Relaxed point defects in PLi2CuSe4 (I-4)

Each is one defect in a periodic cell, named by the atoms that it adds and removes. Nearby atoms may have rearranged, and its site needn't be the most stable one. Unless it was free, the lattice is the bulk crystal's, which may come from another functional.

One Se vacancy (Cu6Li12P6Se23, charge +2), relaxed in r2SCAN:
47
Lattice="-8.7802 2.9267 -5.1556 -2.9267 8.7802 5.1556 2.9267 8.7802 -5.1556" pbc="T T T"
Cu -5.859 8.828 -7.737
Cu -6.107 15.097 -7.302
Se -7.519 7.582 -6.519
Se -4.251 10.084 -6.509
Se -7.381 13.363 -6.354
Li -5.322 6.455 -5.886
P -2.888 8.866 -5.189
Li -5.868 11.617 -5.05
P -8.778 14.537 -5.063
P -2.939 14.635 -5.104
Li -5.826 17.43 -4.754
Se 1.611 7.359 -3.903
Se -4.125 7.523 -3.933
Se -1.627 10.2 -3.941
Se -4.126 13.227 -3.863
Se -7.556 10.019 -3.811
Se -7.585 15.833 -3.652
Cu -3.071 17.494 -2.711
Li -5.932 3.121 -2.641
Cu -2.891 5.953 -2.594
Li -5.811 8.749 -2.557
Li -0.032 8.825 -2.569
Cu -8.793 11.632 -2.585
Li -5.795 14.476 -2.557
Cu -2.857 11.701 -2.512
Se -4.578 4.742 -1.379
Se -4.513 10.481 -1.258
Se -4.532 16.314 -1.297
Se -1.344 7.134 -1.233
Se -7.233 12.882 -1.241
Se -1.25 12.906 -1.21
Se -7.179 7.235 -1.126
Se -10.226 10.4 -1.138
Li -3.042 2.971 -0.243
P -0.225 17.264 -0.243
Li -3.031 14.455 -0.095
P -0.029 5.834 0.004
Li -3.006 8.731 0.003
P -5.831 11.721 0.03
Se -1.269 4.346 1.156
Se -1.283 10.256 1.282
Se -4.62 13.065 1.335
Se -4.581 7.129 1.363
Se -7.105 10.477 1.403
Li -2.905 11.68 2.51
Li -2.812 5.737 2.563
Se -4.274 9.869 3.708

One Se vacancy (Cu6Li12P6Se23), relaxed in r2SCAN:
47
Lattice="-8.7802 2.9267 -5.1556 -2.9267 8.7802 5.1556 2.9267 8.7802 -5.1556" pbc="T T T"
Cu -5.902 8.84 -7.693
Cu -6.144 15.059 -7.332
Se -7.547 7.55 -6.499
Se -4.251 10.072 -6.507
Se -7.44 13.356 -6.357
Li -5.266 6.476 -5.991
P -2.876 8.85 -5.192
Li -5.895 11.595 -5.117
P -2.95 14.586 -5.144
P -8.597 2.952 -4.997
P -8.811 14.55 -5.038
Li -5.853 17.581 -4.921
Se 1.667 7.444 -3.875
Se -4.132 7.492 -3.944
Se -1.612 10.175 -3.925
Se -4.163 13.19 -3.896
Se -7.588 10.031 -3.839
Se -7.59 15.884 -3.68
Li -6.131 3.129 -2.94
Cu -2.942 5.847 -2.585
Li -5.836 8.743 -2.594
Li -0.013 8.741 -2.577
Li -5.764 14.53 -2.601
Cu -8.842 11.575 -2.485
Cu -2.896 11.645 -2.532
Li 0.027 14.53 -2.539
Se -4.654 4.619 -1.443
Se -7.176 12.869 -1.321
Se -4.529 16.352 -1.339
Se -1.413 7.099 -1.224
Se -7.199 7.184 -1.178
Se -10.351 10.3 -1.179
Se -4.502 10.42 -1.234
Se -1.322 12.872 -1.193
Li -2.948 2.822 -0.339
P -0.06 5.816 0.007
P -5.82 11.723 0.021
Li -2.868 14.692 -0.032
Li -2.991 8.723 0.134
Se -1.333 4.374 1.179
Se -4.572 13.107 1.25
Se -4.636 7.091 1.356
Se -1.268 10.277 1.379
Se -7.066 10.478 1.397
Cu -5.811 8.79 2.585
Li -2.987 11.662 2.559
Se -4.126 9.908 3.86

One Se vacancy (Cu6Li12P6Se23, charge +1, atomic moments summing to 0.7 μB), relaxed in r2SCAN:
47
Lattice="-8.7802 2.9267 -5.1556 -2.9267 8.7802 5.1556 2.9267 8.7802 -5.1556" pbc="T T T"
Cu -5.883 8.84 -7.733
Cu -6.125 15.066 -7.316
Se -7.532 7.566 -6.515
Se -4.259 10.075 -6.506
Se -7.413 13.349 -6.359
Li -5.317 6.448 -5.912
P -2.889 8.858 -5.188
Li -5.885 11.61 -5.081
P -8.793 14.545 -5.06
P -2.942 14.613 -5.115
Li -5.872 17.526 -4.897
Se 1.617 7.385 -3.919
Se -4.133 7.507 -3.935
Se -1.619 10.182 -3.936
Se -4.142 13.211 -3.873
Se -7.564 10.028 -3.828
Se -7.584 15.863 -3.683
Li -5.982 3.116 -2.717
Cu -2.906 5.915 -2.587
Li -5.825 8.75 -2.57
Li -0.008 8.759 -2.591
Li -5.796 14.497 -2.584
Li 0.064 14.524 -2.565
Cu -2.991 17.532 -2.642
Cu -8.828 11.588 -2.535
Cu -2.875 11.663 -2.523
Se -4.583 4.69 -1.378
Se -7.211 12.87 -1.278
Se -4.542 16.33 -1.32
Se -1.372 7.126 -1.219
Se -7.182 7.196 -1.164
Se -10.313 10.328 -1.194
Se -4.511 10.456 -1.246
Se -1.29 12.884 -1.211
Li -2.957 2.876 -0.29
Li -2.948 14.565 -0.058
P -0.035 5.828 0.003
P -5.828 11.726 0.03
P -0.001 17.486 -0.004
Li -2.989 8.746 0.074
Se -1.292 4.375 1.177
Se -1.265 10.276 1.338
Se -4.598 13.09 1.293
Se -4.598 7.117 1.357
Se -7.096 10.47 1.391
Li -2.954 11.667 2.546
Se -4.222 9.9 3.763

One Se vacancy (Cu6Li12P6Se23, charge +2), relaxed in HSE06:
47
Lattice="-8.7802 2.9267 -5.1556 -2.9267 8.7802 5.1556 2.9267 8.7802 -5.1556" pbc="T T T"
Cu -5.835 8.755 -7.722
Cu -6.068 15.058 -7.335
Se -7.513 7.543 -6.493
Se -4.257 10.088 -6.468
Se -7.393 13.351 -6.36
Li -5.342 6.416 -5.785
P -2.893 8.868 -5.183
P -8.775 14.555 -5.103
P -2.934 14.648 -5.103
Li -5.866 11.632 -5.016
Li -5.766 17.352 -4.776
Se 1.62 7.378 -3.878
Se -4.126 7.548 -3.924
Se -1.65 10.195 -3.929
Se -4.14 13.276 -3.868
Se -7.564 9.992 -3.811
Se -7.56 15.806 -3.704
Cu -8.744 11.715 -2.651
Cu -3.038 17.552 -2.678
Cu -2.897 5.961 -2.592
Li -5.81 8.76 -2.571
Li -0.067 8.866 -2.561
Li -5.856 3.043 -2.544
Cu -2.907 11.71 -2.507
Li -5.771 14.52 -2.538
Se -4.578 4.74 -1.35
Se -4.55 10.467 -1.251
Se -7.202 12.925 -1.26
Se -4.537 16.339 -1.275
Se -1.296 7.125 -1.247
Se -7.136 7.229 -1.155
Se -1.24 12.933 -1.22
Se -10.218 10.444 -1.113
P -0.335 17.109 -0.37
Li -3.132 3.043 -0.127
Li -3.085 14.428 -0.063
P -0.014 5.824 -0.006
Li -3.006 8.714 -0.04
P -5.869 11.707 0.014
Se -1.257 4.365 1.139
Se -1.294 10.284 1.214
Se -7.162 10.456 1.319
Se -4.663 13.005 1.343
Se -4.582 7.133 1.35
Li -2.863 11.707 2.447
Li -2.821 5.728 2.519
Se -4.211 9.967 3.838

One Se vacancy (Cu6Li12P6Se23, charge +1, atomic moments summing to 0.6 μB), loosely relaxed in HSE06:
47
Lattice="-8.7802 2.9267 -5.1556 -2.9267 8.7802 5.1556 2.9267 8.7802 -5.1556" pbc="T T T"
Cu -5.876 8.825 -7.72
Cu -6.091 15.047 -7.324
Se -7.544 7.55 -6.5
Se -4.234 10.079 -6.484
Se -7.436 13.347 -6.35
Li -5.319 6.445 -5.893
P -2.884 8.859 -5.192
Li -5.886 11.612 -5.079
P -8.791 14.552 -5.066
P -2.937 14.615 -5.123
Li -5.861 17.519 -4.899
Se -4.141 7.533 -3.953
Se 1.606 7.4 -3.915
Se -1.619 10.172 -3.946
Se -4.152 13.24 -3.892
Se -7.569 10.017 -3.829
Se -7.577 15.845 -3.706
Li -5.928 3.077 -2.669
Cu -2.914 5.934 -2.59
Li -5.824 8.757 -2.578
Li -0.022 8.778 -2.589
Li -5.785 14.517 -2.585
Li 0.049 14.513 -2.578
Cu -2.98 17.538 -2.642
Cu -8.827 11.609 -2.52
Cu -2.905 11.66 -2.534
Se -4.591 4.68 -1.362
Se -7.181 12.894 -1.28
Se -4.551 16.335 -1.305
Se -1.339 7.127 -1.218
Se -7.146 7.21 -1.15
Se -10.346 10.325 -1.179
Se -4.54 10.449 -1.23
Se -1.28 12.886 -1.205
Li -2.971 2.89 -0.259
Li -2.96 14.555 -0.054
P -0.062 17.427 -0.055
P -0.032 5.826 0.006
P -5.833 11.727 0.027
Li -2.984 8.741 0.062
Se -1.291 4.401 1.169
Se -4.596 7.102 1.338
Se -1.272 10.299 1.321
Se -4.602 13.065 1.292
Se -7.097 10.48 1.365
Li -2.948 11.671 2.533
Se -4.208 9.909 3.791

One Se vacancy (Cu6Li12P6Se23), loosely relaxed in HSE06:
47
Lattice="-8.7802 2.9267 -5.1556 -2.9267 8.7802 5.1556 2.9267 8.7802 -5.1556" pbc="T T T"
Cu -5.907 8.835 -7.689
Cu -6.124 15.044 -7.334
Se -7.569 7.536 -6.487
Se -4.228 10.077 -6.503
Se -7.464 13.344 -6.338
Li -5.273 6.475 -5.979
P -2.881 8.867 -5.199
P -2.96 14.588 -5.167
Li -5.892 11.591 -5.121
P -8.81 14.562 -5.052
P -8.61 2.94 -4.996
Li -5.86 17.588 -4.928
Se -4.13 7.516 -3.966
Se 1.66 7.452 -3.887
Se -1.6 10.155 -3.94
Se -4.163 13.212 -3.918
Se -7.584 10.023 -3.838
Se -7.589 15.854 -3.693
Li -6.122 3.123 -2.933
Cu -2.939 5.862 -2.576
Li -5.83 8.748 -2.601
Li -0.003 8.738 -2.586
Li -5.76 14.532 -2.609
Cu -8.852 11.582 -2.464
Cu -2.912 11.633 -2.54
Li 0.03 14.535 -2.537
Se -4.665 4.599 -1.42
Se -7.151 12.887 -1.321
Se -4.562 16.347 -1.322
Se -1.374 7.106 -1.211
Se -7.174 7.208 -1.167
Se -10.382 10.296 -1.159
Se -4.537 10.42 -1.213
Se -1.31 12.879 -1.196
Li -2.933 2.816 -0.329
P -0.05 5.817 0.016
P -5.832 11.729 0.025
Li -2.871 14.691 -0.029
Li -2.987 8.725 0.135
Se -1.331 4.407 1.173
Se -4.571 13.082 1.247
Se -4.636 7.06 1.332
Se -1.26 10.306 1.366
Se -7.076 10.498 1.39
Cu -5.818 8.784 2.588
Li -2.987 11.655 2.561
Se -4.108 9.905 3.87
